Relaxed structures from a DFT study of these cases:
- a 2-atom Cu cluster on α-cristobalite SiO2(101) with 4.9 Si-CH3 per nm²
- a single Cu adatom on α-cristobalite SiO2(101) with 4.9 Si-CH3 per nm²
- a 3-atom Cu cluster on α-cristobalite SiO2(101) with 4.9 Si-CH3 per nm²
- a 4-atom Cu cluster on α-cristobalite SiO2(101) with 4.9 Si-CH3 per nm²
- a 5-atom Cu cluster on α-cristobalite SiO2(101) with 4.9 Si-CH3 per nm²
- a 6-atom Cu cluster on α-cristobalite SiO2(101) with 4.9 Si-CH3 per nm²

They can include metastable forms and reference structures, such as a clean host or a free molecule. Learned potentials proposed many of the starting structures, and made any amorphous part.

A slab (C8Cu5H32O56Si32, net moment 1 μB), relaxed in r2SCAN+rVV10 with the first 40 atoms held:
133
Lattice="12.8567 0 0 -2.0524 12.6918 0 0 0 27.8" pbc="T T F"
H 7.08 2.814 2
H 3.353 5.987 2
H -0.375 9.16 2
H 8.755 12.333 2
H 1.73 0.184 2.474
H 10.859 3.357 2.474
H 7.132 6.53 2.474
H 3.405 9.703 2.474
O 5.86 1.102 3.332
O 2.133 4.275 3.332
O 11.262 7.448 3.332
O 7.535 10.621 3.332
Si 6.589 2.542 3.355
Si 2.862 5.715 3.355
Si -0.866 8.888 3.355
Si 8.264 12.061 3.355
Si 2.254 0.294 3.843
O 9.266 0.518 3.774
Si 11.383 3.467 3.843
O 5.539 3.691 3.774
Si 7.656 6.64 3.843
O 1.812 6.864 3.774
Si 3.929 9.813 3.843
O 10.942 10.037 3.774
O 0 2.816 3.898
O 9.129 5.989 3.898
O 5.402 9.162 3.898
O 1.675 12.335 3.898
Si 5.232 0.017 4.345
O 2.383 1.84 4.29
Si 1.505 3.19 4.345
O 11.512 5.013 4.29
Si 10.634 6.363 4.345
O 7.785 8.186 4.29
Si 6.907 9.536 4.345
O 4.058 11.359 4.29
O 7.806 2.577 4.414
O 4.078 5.75 4.414
O 0.351 8.923 4.414
O 9.48 12.096 4.414
Si 9.101 1.72 4.84
Si 5.377 4.893 4.842
Si 1.649 8.067 4.84
Si 10.777 11.238 4.84
O 10.409 2.669 4.866
O 6.68 5.847 4.864
O 2.954 9.019 4.865
O -0.776 12.193 4.866
O 5.278 0.627 5.842
O 1.55 3.803 5.847
O 10.676 6.973 5.845
O 6.95 10.152 5.841
O 8.872 1.123 6.318
O 5.173 4.295 6.322
O 1.44 7.468 6.32
O 10.569 10.632 6.319
Si 4.744 0.375 7.343
Si 1.02 3.532 7.346
Si 10.142 6.706 7.344
Si 6.42 9.889 7.342
O 0.244 2.114 7.35
O 9.391 5.28 7.372
O 5.665 8.464 7.372
O 1.928 11.647 7.385
O 3.723 1.555 7.748
O 10.99 0.575 7.782
Si 9.528 1.269 7.782
O 7.278 3.764 7.837
Si 5.817 4.454 7.794
O -0.011 4.699 7.781
O 3.558 6.941 7.815
Si 2.101 7.631 7.784
O 9.114 7.873 7.77
O -0.17 10.107 7.82
Si -1.634 10.781 7.786
O 5.389 11.056 7.764
O 9.703 2.819 8.215
O 5.984 6.009 8.21
O 2.255 9.183 8.211
O -1.486 12.342 8.204
Si 12.477 0.96 8.294
O 5.959 0.404 8.413
O 2.211 3.542 8.44
Si 8.771 4.148 8.356
O 11.358 6.737 8.419
Si 5.046 7.33 8.352
O 7.637 9.919 8.411
Si 1.315 10.504 8.359
O 8.574 0.525 8.845
O 4.831 3.729 8.84
Si -0.168 5.913 8.846
O 1.124 6.887 8.833
O 10.253 10.042 8.84
Si 3.557 2.723 8.869
Si 8.95 9.072 8.858
Si 5.219 12.245 8.86
C 12.379 1.539 10.055
C 8.714 4.709 10.111
C 4.958 7.881 10.108
C 1.222 11.041 10.121
H 11.526 2.206 10.188
H 7.892 5.415 10.246
H 4.125 8.576 10.235
H 0.45 2.1 10.291
H 0.38 11.723 10.265
H 9.632 5.207 10.426
H 5.865 8.387 10.441
H 2.122 11.557 10.459
C 3.44 2.057 10.573
C -0.282 5.289 10.587
C 8.779 8.438 10.577
C 5.044 11.602 10.574
H 12.26 0.649 10.704
H 2.66 1.303 10.692
H 11.797 4.538 10.726
H 7.975 7.709 10.675
H 4.241 10.871 10.662
H 4.39 1.587 10.842
H 8.537 3.863 10.779
H 0.712 4.835 10.791
H 4.782 7.026 10.765
H 1.062 10.177 10.77
H 9.709 7.954 10.883
H 5.973 11.118 10.883
H 3.244 2.85 11.302
H -0.44 6.113 11.286
H 8.585 9.256 11.273
H 4.843 12.416 11.274
Cu 0.384 1.653 12.169
Cu 0.746 4.01 12.586
Cu 1.499 0.119 13.526
Cu 1.764 2.369 13.866
Cu 2.477 4.535 14.053

A slab (C8Cu5H32O56Si32, net moment 1 μB), relaxed in r2SCAN+rVV10 with the first 40 atoms held:
133
Lattice="12.8567 0 0 -2.0524 12.6918 0 0 0 27.8" pbc="T T F"
H 7.08 2.814 2
H 3.353 5.987 2
H -0.375 9.16 2
H 8.755 12.333 2
H 1.73 0.184 2.474
H 10.859 3.357 2.474
H 7.132 6.53 2.474
H 3.405 9.703 2.474
O 5.86 1.102 3.332
O 2.133 4.275 3.332
O 11.262 7.448 3.332
O 7.535 10.621 3.332
Si 6.589 2.542 3.355
Si 2.862 5.715 3.355
Si -0.866 8.888 3.355
Si 8.264 12.061 3.355
Si 2.254 0.294 3.843
O 9.266 0.518 3.774
Si 11.383 3.467 3.843
O 5.539 3.691 3.774
Si 7.656 6.64 3.843
O 1.812 6.864 3.774
Si 3.929 9.813 3.843
O 10.942 10.037 3.774
O 0 2.816 3.898
O 9.129 5.989 3.898
O 5.402 9.162 3.898
O 1.675 12.335 3.898
Si 5.232 0.017 4.345
O 2.383 1.84 4.29
Si 1.505 3.19 4.345
O 11.512 5.013 4.29
Si 10.634 6.363 4.345
O 7.785 8.186 4.29
Si 6.907 9.536 4.345
O 4.058 11.359 4.29
O 7.806 2.577 4.414
O 4.078 5.75 4.414
O 0.351 8.923 4.414
O 9.48 12.096 4.414
Si 9.102 1.719 4.844
Si 5.374 4.893 4.843
Si 1.648 8.065 4.843
Si 10.778 11.24 4.843
O 10.407 2.671 4.867
O 6.68 5.845 4.864
O 2.953 9.02 4.864
O -0.772 12.188 4.865
O 5.266 0.634 5.838
O 1.559 3.861 5.817
O 10.687 6.963 5.843
O 6.953 10.158 5.837
O 8.896 1.121 6.335
O 5.161 4.296 6.324
O 1.435 7.475 6.325
O 10.57 10.657 6.337
O 0.319 2.104 7.246
Si 4.766 0.382 7.35
Si 1.033 3.553 7.311
Si 10.163 6.716 7.346
Si 6.416 9.877 7.329
O 9.376 5.309 7.415
O 5.666 8.454 7.357
O 1.988 11.636 7.431
O 9.164 7.928 7.724
O 11.057 0.66 7.814
Si 9.58 1.293 7.784
O 3.731 1.535 7.784
O 7.272 3.771 7.822
Si 5.808 4.452 7.795
O -0.024 4.677 7.79
O 3.555 6.946 7.812
Si 2.087 7.617 7.794
O -0.168 10.145 7.839
Si -1.621 10.835 7.795
O 5.386 11.047 7.751
O 9.669 2.832 8.242
O 5.972 6.004 8.22
O 2.232 9.166 8.24
O -1.474 12.38 8.238
Si 12.557 1.06 8.329
Si 5.04 7.33 8.349
O 6.032 0.462 8.365
O 2.248 3.585 8.378
Si 8.746 4.168 8.38
O 11.378 6.748 8.41
O 7.632 9.916 8.398
Si 1.325 10.507 8.393
O 1.132 6.848 8.837
Si 8.942 9.069 8.85
Si 5.223 12.233 8.841
O 8.662 0.449 8.861
Si 3.546 2.736 8.867
O 4.846 3.708 8.853
Si -0.175 5.887 8.872
O 10.238 10.096 8.868
C -0.247 1.824 10.003
H 0.537 2.582 10.064
C 8.658 4.681 10.147
C 4.963 7.902 10.099
C 1.226 11.052 10.15
H 11.656 2.307 10.223
H 4.164 8.636 10.215
H 7.793 5.327 10.31
H 0.337 11.672 10.302
H 5.892 8.363 10.437
H 9.546 5.221 10.475
H 8.017 7.569 10.547
C 8.775 8.355 10.534
H 2.091 11.632 10.47
Cu 7.857 12.489 10.456
C 3.337 2.104 10.58
C -0.368 5.318 10.609
H 4.125 10.921 10.592
Cu 9.853 11.231 10.641
C 4.975 11.604 10.55
H 2.537 1.368 10.663
H 11.688 4.591 10.735
H -0.074 1.085 10.793
H 8.543 3.802 10.785
H 4.742 7.061 10.76
H 9.724 7.913 10.846
H 1.128 10.189 10.813
H 4.265 1.634 10.915
H 5.857 11.062 10.907
H 0.557 4.86 10.964
H 3.114 2.92 11.271
H -0.579 6.176 11.252
H 8.501 9.114 11.273
H 4.79 12.422 11.251
Cu 9.098 12.531 12.384
Cu -1.619 11.587 12.543
Cu 12.542 0.396 14.128

A slab (C8Cu5H32O56Si32, net moment 1 μB), relaxed in r2SCAN+rVV10 with the first 40 atoms held:
133
Lattice="12.8567 0 0 -2.0524 12.6918 0 0 0 27.8" pbc="T T F"
H 7.08 2.814 2
H 3.353 5.987 2
H -0.375 9.16 2
H 8.755 12.333 2
H 1.73 0.184 2.474
H 10.859 3.357 2.474
H 7.132 6.53 2.474
H 3.405 9.703 2.474
O 5.86 1.102 3.332
O 2.133 4.275 3.332
O 11.262 7.448 3.332
O 7.535 10.621 3.332
Si 6.589 2.542 3.355
Si 2.862 5.715 3.355
Si -0.866 8.888 3.355
Si 8.264 12.061 3.355
Si 2.254 0.294 3.843
O 9.266 0.518 3.774
Si 11.383 3.467 3.843
O 5.539 3.691 3.774
Si 7.656 6.64 3.843
O 1.812 6.864 3.774
Si 3.929 9.813 3.843
O 10.942 10.037 3.774
O 0 2.816 3.898
O 9.129 5.989 3.898
O 5.402 9.162 3.898
O 1.675 12.335 3.898
Si 5.232 0.017 4.345
O 2.383 1.84 4.29
Si 1.505 3.19 4.345
O 11.512 5.013 4.29
Si 10.634 6.363 4.345
O 7.785 8.186 4.29
Si 6.907 9.536 4.345
O 4.058 11.359 4.29
O 7.806 2.577 4.414
O 4.078 5.75 4.414
O 0.351 8.923 4.414
O 9.48 12.096 4.414
Si 9.103 1.721 4.843
Si 5.375 4.893 4.843
Si 1.647 8.066 4.843
Si 10.778 11.238 4.844
O 10.411 2.669 4.866
O 6.679 5.845 4.867
O 2.954 9.018 4.864
O -0.774 12.192 4.865
O 5.281 0.639 5.837
O 1.536 3.797 5.843
O 10.691 7.039 5.815
O 6.959 10.134 5.844
O 8.894 1.142 6.339
O 5.169 4.292 6.331
O 1.435 7.468 6.324
O 10.561 10.65 6.327
O 9.44 5.295 7.243
Si 4.724 0.366 7.324
Si 10.16 6.74 7.308
Si 6.431 9.903 7.349
O 1.909 11.642 7.349
Si 1.031 3.561 7.356
O 5.632 8.506 7.432
O 0.287 2.132 7.451
O 3.702 1.548 7.73
O 5.449 11.133 7.715
Si 9.548 1.333 7.8
O 7.329 3.839 7.816
Si 5.851 4.473 7.78
O 0.006 4.728 7.775
O 3.542 6.95 7.832
Si 2.081 7.635 7.795
O 9.104 7.867 7.783
O -0.183 10.12 7.824
Si -1.648 10.797 7.799
O 10.992 0.625 7.866
O 9.713 2.879 8.232
O 5.946 6.017 8.224
O 2.246 9.192 8.205
O -1.506 12.349 8.239
Si 8.827 4.248 8.324
Si 1.305 10.511 8.346
O 5.926 0.393 8.408
Si 12.49 0.992 8.406
O 2.294 3.638 8.376
O 11.37 6.768 8.381
Si 5.017 7.346 8.388
O 7.644 9.932 8.415
Si 3.549 2.722 8.836
O 10.251 10.034 8.845
Si 5.198 12.259 8.848
O 8.52 0.631 8.876
O 4.93 3.635 8.855
Si -0.183 5.924 8.863
O 1.112 6.903 8.855
Si 8.947 9.069 8.872
C 8.884 4.997 10.004
H 9.655 5.766 10.067
C 1.244 11.072 10.1
C 12.39 1.52 10.168
H 7.924 5.458 10.249
C 4.941 7.831 10.163
H 0.412 11.764 10.241
H 11.536 2.189 10.309
H 4.052 8.434 10.359
H 2.157 11.578 10.418
H 0.425 2.043 10.516
C 3.315 2.063 10.535
H 5.812 8.404 10.484
H 4.304 10.728 10.532
C 5.044 11.531 10.527
H 2.494 1.345 10.561
Cu 8.112 1.76 10.613
Cu 6.105 3.224 10.594
C -0.384 5.281 10.573
C 8.751 8.486 10.604
H 11.662 4.556 10.656
H 7.961 7.745 10.721
H 12.229 0.653 10.814
H 9.08 4.248 10.779
H 4.884 6.933 10.787
H 1.082 10.218 10.761
H 6.002 11.108 10.839
H 4.218 1.551 10.884
H 0.54 4.795 10.893
H 9.681 8.04 10.963
H 3.1 2.862 11.248
H -0.589 6.094 11.273
H 8.522 9.335 11.253
H 4.753 12.277 11.272
Cu 7.473 3 12.44
Cu 9.46 1.863 12.525
Cu 5.786 4.546 12.507

A slab (C8Cu5H32O56Si32, net moment 1 μB), relaxed in PBEsol with the first 40 atoms held:
133
Lattice="12.8567 0 0 -2.0524 12.6918 0 0 0 27.8" pbc="T T F"
H 7.08 2.814 2
H 3.353 5.987 2
H -0.375 9.16 2
H 8.755 12.333 2
H 1.73 0.184 2.474
H 10.859 3.357 2.474
H 7.132 6.53 2.474
H 3.405 9.703 2.474
O 5.86 1.102 3.332
O 2.133 4.275 3.332
O 11.262 7.448 3.332
O 7.535 10.621 3.332
Si 6.589 2.542 3.355
Si 2.862 5.715 3.355
Si -0.866 8.888 3.355
Si 8.264 12.061 3.355
Si 2.254 0.294 3.843
O 9.266 0.518 3.774
Si 11.383 3.467 3.843
O 5.539 3.691 3.774
Si 7.656 6.64 3.843
O 1.812 6.864 3.774
Si 3.929 9.813 3.843
O 10.942 10.037 3.774
O 0 2.816 3.898
O 9.129 5.989 3.898
O 5.402 9.162 3.898
O 1.675 12.335 3.898
Si 5.232 0.017 4.345
O 2.383 1.84 4.29
Si 1.505 3.19 4.345
O 11.512 5.013 4.29
Si 10.634 6.363 4.345
O 7.785 8.186 4.29
Si 6.907 9.536 4.345
O 4.058 11.359 4.29
O 7.806 2.577 4.414
O 4.078 5.75 4.414
O 0.351 8.923 4.414
O 9.48 12.096 4.414
Si 9.105 1.718 4.857
O 10.413 2.672 4.885
Si 5.377 4.892 4.856
O 6.687 5.846 4.881
Si 1.651 8.064 4.856
O 2.959 9.022 4.881
Si 10.781 11.239 4.856
O -0.765 12.19 4.883
O 1.562 3.851 5.832
O 6.951 10.154 5.849
O 5.262 0.623 5.852
O 10.686 6.957 5.855
O 5.162 4.302 6.348
O 1.435 7.479 6.348
O 8.894 1.128 6.359
O 10.57 10.66 6.36
O 0.315 2.098 7.281
Si 1.036 3.547 7.335
Si 4.772 0.38 7.377
Si 10.169 6.717 7.371
O 5.667 8.448 7.393
Si 6.421 9.874 7.353
O 9.374 5.31 7.454
O 1.994 11.632 7.486
O 11.061 0.645 7.838
Si 9.585 1.298 7.815
O 3.731 1.538 7.807
Si 5.811 4.456 7.827
O -0.027 4.679 7.807
O 3.56 6.931 7.843
Si 2.092 7.617 7.825
O 9.171 7.939 7.751
Si -1.613 10.842 7.823
O 5.384 11.048 7.779
O 7.274 3.76 7.857
O -0.163 10.132 7.869
O 9.682 2.836 8.296
O 5.988 6.007 8.275
O 2.247 9.164 8.293
O -1.45 12.386 8.278
O 6.044 0.48 8.393
Si 12.555 1.059 8.38
O 2.244 3.588 8.421
Si 8.744 4.171 8.433
O 11.384 6.758 8.443
Si 5.04 7.331 8.401
O 7.637 9.926 8.431
Si 1.325 10.502 8.452
O 8.672 0.45 8.908
Si 3.548 2.733 8.907
O 4.849 3.714 8.897
Si -0.171 5.882 8.906
O 1.142 6.845 8.882
Si 8.947 9.073 8.893
O 10.247 10.11 8.917
Si 5.224 12.23 8.882
C -0.258 1.807 10.062
H 11.656 2.347 10.248
H 0.576 2.522 10.151
C 8.651 4.683 10.202
C 4.956 7.899 10.154
C 1.21 11.016 10.22
H 4.193 8.685 10.257
H 7.807 5.375 10.351
H 0.327 11.66 10.378
H 9.568 5.185 10.545
H 5.913 8.303 10.516
Cu 7.838 12.49 10.473
C 3.349 2.107 10.627
C -0.369 5.312 10.646
H 8.001 7.595 10.62
C 8.782 8.371 10.586
H 2.098 11.566 10.568
C 4.971 11.626 10.602
H 2.534 1.375 10.723
H 4.11 10.943 10.662
Cu 9.833 11.23 10.653
H 8.484 3.801 10.84
H 11.663 4.597 10.773
H 4.668 7.061 10.807
H -0.162 1.034 10.854
H 9.735 7.912 10.894
H 1.079 10.13 10.863
H 4.283 1.625 10.956
H 0.554 4.825 10.997
H 5.865 11.086 10.966
H 3.143 2.938 11.319
H -0.557 6.18 11.298
H 8.534 9.159 11.32
H 4.797 12.467 11.292
Cu 9.038 12.477 12.423
Cu -1.672 11.559 12.583
Cu 12.413 0.238 14.248

A slab (C8Cu5H32O56Si32, net moment 1 μB), relaxed in rev-vdW-DF2 with the first 40 atoms held:
133
Lattice="12.8567 0 0 -2.0524 12.6918 0 0 0 27.8" pbc="T T F"
H 7.08 2.814 2
H 3.353 5.987 2
H -0.375 9.16 2
H 8.755 12.333 2
H 1.73 0.184 2.474
H 10.859 3.357 2.474
H 7.132 6.53 2.474
H 3.405 9.703 2.474
O 5.86 1.102 3.332
O 2.133 4.275 3.332
O 11.262 7.448 3.332
O 7.535 10.621 3.332
Si 6.589 2.542 3.355
Si 2.862 5.715 3.355
Si -0.866 8.888 3.355
Si 8.264 12.061 3.355
Si 2.254 0.294 3.843
O 9.266 0.518 3.774
Si 11.383 3.467 3.843
O 5.539 3.691 3.774
Si 7.656 6.64 3.843
O 1.812 6.864 3.774
Si 3.929 9.813 3.843
O 10.942 10.037 3.774
O 0 2.816 3.898
O 9.129 5.989 3.898
O 5.402 9.162 3.898
O 1.675 12.335 3.898
Si 5.232 0.017 4.345
O 2.383 1.84 4.29
Si 1.505 3.19 4.345
O 11.512 5.013 4.29
Si 10.634 6.363 4.345
O 7.785 8.186 4.29
Si 6.907 9.536 4.345
O 4.058 11.359 4.29
O 7.806 2.577 4.414
O 4.078 5.75 4.414
O 0.351 8.923 4.414
O 9.48 12.096 4.414
Si 9.103 1.715 4.864
O 10.415 2.672 4.894
Si 5.375 4.889 4.861
O 6.689 5.846 4.891
Si 1.649 8.061 4.861
O 2.961 9.02 4.891
Si 10.779 11.235 4.863
O -0.764 12.189 4.893
O 5.265 0.639 5.85
O 1.561 3.87 5.829
O 6.956 10.164 5.849
O 10.692 6.965 5.856
O 5.149 4.281 6.348
O 1.421 7.458 6.348
O 8.888 1.104 6.361
O 10.556 10.646 6.364
O 0.315 2.099 7.26
Si 1.026 3.56 7.33
Si 6.409 9.88 7.35
Si 4.755 0.386 7.369
O 9.375 5.304 7.45
Si 10.159 6.723 7.368
O 5.663 8.444 7.378
O 1.979 11.628 7.455
O 9.145 7.94 7.733
O 11.065 0.611 7.84
Si 9.587 1.27 7.818
O 3.702 1.539 7.799
O 7.28 3.727 7.838
Si 5.817 4.433 7.822
O -0.051 4.681 7.811
O 3.563 6.901 7.827
Si 2.096 7.599 7.821
Si -1.618 10.821 7.828
O 5.359 11.05 7.768
O -0.168 10.099 7.861
O 9.705 2.819 8.279
O 6.008 5.992 8.254
O 2.267 9.155 8.269
O -1.434 12.373 8.273
O 6.018 0.484 8.404
Si 12.566 1.048 8.359
O 2.232 3.602 8.425
Si 8.752 4.147 8.419
Si 5.046 7.312 8.383
O 7.616 9.932 8.445
Si 1.327 10.488 8.427
O 11.369 6.775 8.454
O 8.661 0.441 8.918
Si 3.535 2.735 8.907
O 4.851 3.704 8.902
Si -0.186 5.89 8.915
O 1.14 6.843 8.89
Si 8.93 9.068 8.891
O 10.235 10.102 8.929
Si 5.205 12.23 8.883
C -0.248 1.817 10.042
H 0.566 2.553 10.116
C 4.945 7.868 10.146
H 11.658 2.338 10.232
C 8.636 4.632 10.202
C 1.208 11.01 10.199
H 4.159 8.628 10.256
H 7.773 5.294 10.363
H 0.317 11.64 10.352
H 5.886 8.294 10.519
H 2.082 11.577 10.547
C 3.338 2.093 10.629
H 9.534 5.149 10.564
H 8.003 7.521 10.565
C 8.758 8.319 10.571
H 4.085 10.896 10.624
C 4.935 11.591 10.595
Cu 7.846 12.52 10.585
H 2.542 1.342 10.714
C -0.38 5.319 10.662
H -0.12 1.065 10.84
H 8.49 3.731 10.818
H 11.667 4.59 10.791
H 4.678 7.013 10.786
H 1.092 10.125 10.844
Cu 9.856 11.227 10.753
H 9.719 7.879 10.88
H 4.281 1.631 10.958
H 0.551 4.856 11.018
H 5.824 11.055 10.966
H 3.108 2.913 11.326
H -0.589 6.187 11.307
H 8.472 9.068 11.325
H 4.731 12.416 11.295
Cu 9.072 12.502 12.548
Cu -1.626 11.503 12.708
Cu 12.512 0.284 14.364

A slab (C8Cu6H32O56Si32), relaxed in r2SCAN+rVV10 with the first 40 atoms held:
134
Lattice="12.8567 0 0 -2.0524 12.6918 0 0 0 27.8" pbc="T T F"
H 7.08 2.814 2
H 3.353 5.987 2
H -0.375 9.16 2
H 8.755 12.333 2
H 1.73 0.184 2.474
H 10.859 3.357 2.474
H 7.132 6.53 2.474
H 3.405 9.703 2.474
O 5.86 1.102 3.332
O 2.133 4.275 3.332
O 11.262 7.448 3.332
O 7.535 10.621 3.332
Si 6.589 2.542 3.355
Si 2.862 5.715 3.355
Si -0.866 8.888 3.355
Si 8.264 12.061 3.355
Si 2.254 0.294 3.843
O 9.266 0.518 3.774
Si 11.383 3.467 3.843
O 5.539 3.691 3.774
Si 7.656 6.64 3.843
O 1.812 6.864 3.774
Si 3.929 9.813 3.843
O 10.942 10.037 3.774
O 0 2.816 3.898
O 9.129 5.989 3.898
O 5.402 9.162 3.898
O 1.675 12.335 3.898
Si 5.232 0.017 4.345
O 2.383 1.84 4.29
Si 1.505 3.19 4.345
O 11.512 5.013 4.29
Si 10.634 6.363 4.345
O 7.785 8.186 4.29
Si 6.907 9.536 4.345
O 4.058 11.359 4.29
O 7.806 2.577 4.414
O 4.078 5.75 4.414
O 0.351 8.923 4.414
O 9.48 12.096 4.414
Si 9.102 1.719 4.843
Si 5.375 4.892 4.842
Si 1.648 8.064 4.848
Si 10.777 11.238 4.842
O 10.409 2.672 4.868
O 6.681 5.845 4.868
O 2.954 9.018 4.867
O -0.774 12.192 4.868
O 5.269 0.646 5.84
O 1.563 3.799 5.842
O 10.671 6.982 5.841
O 6.96 10.161 5.84
O 8.886 1.124 6.325
O 5.156 4.288 6.32
O 1.443 7.475 6.337
O 10.56 10.631 6.319
Si 4.737 0.363 7.338
Si 1.013 3.54 7.334
Si 10.135 6.711 7.338
O 5.66 8.453 7.325
Si 6.417 9.879 7.333
O 1.94 11.622 7.338
O 0.251 2.118 7.378
O 9.387 5.281 7.368
O -0.021 4.719 7.713
O 11 0.586 7.822
Si 9.539 1.273 7.794
O 3.702 1.521 7.792
O 7.273 3.756 7.818
Si 5.813 4.446 7.785
Si 2.082 7.622 7.816
O 9.1 7.873 7.769
O -0.178 10.105 7.819
Si -1.639 10.79 7.784
O 5.382 11.04 7.77
O 3.548 6.942 7.858
O 9.696 2.824 8.235
O 5.977 6 8.207
O -1.48 12.344 8.204
Si 12.491 0.973 8.348
Si 8.76 4.151 8.349
Si 5.053 7.334 8.333
O 2.232 9.174 8.256
Si 1.309 10.511 8.342
O 5.95 0.391 8.414
O 2.216 3.575 8.42
O 11.349 6.752 8.411
O 7.617 9.902 8.426
O 8.57 0.522 8.845
O 4.841 3.708 8.842
Si -0.195 5.888 8.828
O 10.244 10.051 8.84
Si 3.54 2.737 8.861
O 1.105 6.859 8.855
Si 8.949 9.072 8.856
Si 5.218 12.241 8.852
C 12.41 1.499 10.114
C 8.66 4.727 10.1
C 5.042 7.938 10.076
C 1.218 11.14 10.071
H 7.844 5.445 10.2
H 4.176 8.587 10.235
H 0.431 11.893 10.151
H 11.572 2.184 10.26
H 5.937 8.5 10.345
H 9.575 5.21 10.443
H 2.151 11.582 10.421
H 0.46 2.003 10.451
H 11.641 4.402 10.513
C -0.425 5.152 10.5
C 3.369 2.149 10.601
C 8.817 8.44 10.585
C 5.041 11.609 10.577
H 2.565 1.426 10.735
H 8.023 7.706 10.716
H 0.958 10.313 10.746
H 4.243 10.868 10.662
H 12.245 0.629 10.754
H 8.448 3.885 10.763
H 0.501 4.671 10.83
H 4.944 7.088 10.762
H 4.3 1.687 10.934
H 9.764 7.962 10.859
H 5.974 11.139 10.895
H -0.69 5.926 11.235
H 3.166 3.002 11.262
H 8.643 9.264 11.282
H 4.823 12.432 11.263
Cu 2.94 5.505 12.119
Cu 1.171 6.99 12.143
Cu -0.549 8.526 12.244
Cu 3.364 7.702 12.658
Cu 1.575 9.222 12.791
Cu 3.744 9.944 13.016

A slab (C8Cu6H32O56Si32), relaxed in r2SCAN+rVV10 with the first 40 atoms held:
134
Lattice="12.8567 0 0 -2.0524 12.6918 0 0 0 27.8" pbc="T T F"
H 7.08 2.814 2
H 3.353 5.987 2
H -0.375 9.16 2
H 8.755 12.333 2
H 1.73 0.184 2.474
H 10.859 3.357 2.474
H 7.132 6.53 2.474
H 3.405 9.703 2.474
O 5.86 1.102 3.332
O 2.133 4.275 3.332
O 11.262 7.448 3.332
O 7.535 10.621 3.332
Si 6.589 2.542 3.355
Si 2.862 5.715 3.355
Si -0.866 8.888 3.355
Si 8.264 12.061 3.355
Si 2.254 0.294 3.843
O 9.266 0.518 3.774
Si 11.383 3.467 3.843
O 5.539 3.691 3.774
Si 7.656 6.64 3.843
O 1.812 6.864 3.774
Si 3.929 9.813 3.843
O 10.942 10.037 3.774
O 0 2.816 3.898
O 9.129 5.989 3.898
O 5.402 9.162 3.898
O 1.675 12.335 3.898
Si 5.232 0.017 4.345
O 2.383 1.84 4.29
Si 1.505 3.19 4.345
O 11.512 5.013 4.29
Si 10.634 6.363 4.345
O 7.785 8.186 4.29
Si 6.907 9.536 4.345
O 4.058 11.359 4.29
O 7.806 2.577 4.414
O 4.078 5.75 4.414
O 0.351 8.923 4.414
O 9.48 12.096 4.414
Si 9.102 1.719 4.843
Si 5.375 4.892 4.842
Si 1.648 8.064 4.848
Si 10.777 11.238 4.841
O 10.409 2.672 4.869
O 6.681 5.845 4.868
O 2.954 9.018 4.868
O -0.774 12.192 4.869
O 5.269 0.644 5.841
O 1.562 3.801 5.841
O 10.672 6.983 5.841
O 6.96 10.161 5.84
O 8.887 1.122 6.325
O 5.157 4.287 6.32
O 1.441 7.474 6.335
O 10.559 10.632 6.319
Si 4.74 0.362 7.34
Si 1.016 3.539 7.335
Si 10.139 6.71 7.339
O 5.665 8.451 7.328
Si 6.42 9.878 7.335
O 1.945 11.62 7.345
O 0.257 2.115 7.375
O 9.392 5.279 7.367
O -0.021 4.714 7.721
O 11.005 0.585 7.819
Si 9.543 1.272 7.793
O 3.704 1.518 7.795
O 7.276 3.754 7.817
Si 5.816 4.444 7.785
O 3.55 6.939 7.848
Si 2.084 7.619 7.812
O 9.102 7.87 7.771
O -0.175 10.103 7.812
Si -1.637 10.788 7.783
O 5.383 11.037 7.772
O 9.699 2.822 8.234
O 5.979 5.997 8.208
O -1.477 12.342 8.206
Si 12.495 0.972 8.346
Si 8.763 4.149 8.348
Si 5.054 7.33 8.33
O 2.236 9.17 8.253
Si 1.311 10.506 8.342
O 5.955 0.391 8.414
O 2.22 3.575 8.419
O 11.353 6.752 8.41
O 7.621 9.902 8.426
O 8.576 0.52 8.846
O 4.846 3.704 8.843
Si -0.192 5.888 8.831
O 10.248 10.048 8.839
Si 3.543 2.736 8.862
O 1.111 6.856 8.855
Si 8.952 9.07 8.857
Si 5.223 12.241 8.851
C 12.413 1.504 10.111
C 8.664 4.725 10.099
C 5.027 7.927 10.074
C 1.211 11.126 10.073
H 7.849 5.444 10.2
H 4.188 8.615 10.215
H 0.434 11.89 10.151
H 11.573 2.186 10.254
H 0.461 2.013 10.445
H 9.58 5.207 10.441
H 5.94 8.444 10.372
H 2.147 11.551 10.438
H 11.657 4.404 10.53
C -0.419 5.165 10.509
C 3.369 2.148 10.601
C 8.822 8.441 10.586
C 5.043 11.61 10.578
H 2.569 1.421 10.732
H 8.03 7.705 10.719
H 0.931 10.297 10.739
H 4.24 10.872 10.659
H 12.252 0.636 10.755
H 8.452 3.883 10.762
H 0.513 4.701 10.848
H 4.87 7.078 10.751
H 4.302 1.692 10.938
H 9.77 7.966 10.862
H 5.974 11.134 10.895
H -0.693 5.946 11.233
H 3.159 3.001 11.261
H 8.645 9.265 11.282
H 4.829 12.434 11.263
Cu 2.94 5.49 12.218
Cu 1.175 6.977 12.235
Cu -0.541 8.516 12.323
Cu 3.378 7.702 12.68
Cu 1.594 9.23 12.798
Cu 3.767 9.954 12.956
